Relaxed point defects in Hf5Si4 (P41212)

Each is one defect in a periodic cell, named by the atoms that it adds and removes. Nearby atoms may have rearranged, and its site needn't be the most stable one. Unless it was free, the lattice is the bulk crystal's, which may come from another functional.

One interstitial Al atom (AlHf40Si32), relaxed in r2SCAN with the lattice free:
73
Lattice="-6.9973 -6.9857 -0.0013 -0.0187 -6.9694 -12.8973 14.1128 -14.0944 -25.6892" pbc="T T T"
Hf 7.028 -25.611 -35.797
Hf 9.335 -23.325 -35.355
Hf 11.612 -21.044 -34.944
Si 9.299 -18.842 -32.153
Si 12.759 -17.955 -31.289
Al 8.553 -22.143 -31.12
Hf 7.091 -19.939 -30.664
Hf 3.517 -23.651 -30.595
Si 4.961 -21.432 -29.788
Si 9.319 -18.838 -29.651
Si 7.419 -18.991 -28.105
Si 11.611 -16.205 -28.021
Hf 6.058 -21.113 -27.302
Hf 9.588 -17.642 -27.28
Si 8.092 -15.533 -26.651
Si 3.901 -19.687 -26.563
Hf 6.003 -17.569 -26.139
Hf 1.253 -19.829 -25.733
Hf 10.583 -15.156 -25.284
Si 8.465 -17.254 -24.864
Si 5.627 -20.054 -24.77
Hf 3.515 -18.557 -24.153
Hf 7.035 -15.099 -24.117
Si 4.949 -16.534 -23.398
Si 9.157 -13.735 -23.323
Hf -0.092 -18.509 -23.007
Hf 2.256 -16.236 -22.583
Hf 4.543 -13.99 -22.127
Si 2.334 -18.827 -21.777
Si 6.715 -16.187 -21.631
Hf 4.497 -17.632 -20.829
Hf 8.149 -14.006 -20.795
Si 5.951 -12.611 -20.288
Hf 0.765 -17.227 -20.058
Si 3.188 -15.402 -20.139
Hf 5.826 -15.31 -19.273
Hf -1.196 -15.227 -19.322
Hf 3.522 -12.971 -18.857
Si 5.622 -10.89 -18.508
Si 1.482 -15.075 -18.36
Hf -3.437 -16.521 -17.659
Hf 0.064 -12.982 -17.737
Si 2.129 -11.581 -16.974
Si -1.888 -14.513 -16.756
Hf 7.107 -9.554 -16.477
Hf 4.813 -11.824 -16.073
Hf 2.525 -14.133 -15.627
Si 0.395 -11.978 -15.242
Si 4.61 -9.198 -15.093
Hf 2.528 -10.588 -14.459
Hf -0.963 -14.084 -14.352
Si 1.002 -8.486 -13.852
Si -3.143 -12.654 -13.659
Hf -1.085 -10.521 -13.338
Hf -5.811 -12.773 -12.902
Hf 3.529 -8.14 -12.395
Si 1.384 -10.201 -12.071
Si -1.427 -13.039 -11.88
Hf -0.042 -8.018 -11.378
Hf -3.532 -11.519 -11.271
Si -2.147 -9.437 -10.637
Si 2.07 -6.663 -10.492
Si -0.472 -8.947 -8.98
Si 2.45 -4.917 -8.779
Hf -2.478 -10.507 -8.084
Hf 1.069 -6.997 -7.999
Si -1.017 -5.569 -7.38
Si -3.846 -8.414 -7.229
Hf -5.916 -10.553 -6.873
Hf -3.138 -6.268 -5.692
Hf 0.036 -2.539 -3.584
Hf -2.193 -4.801 -3.151
Hf -4.446 -7.141 -2.696
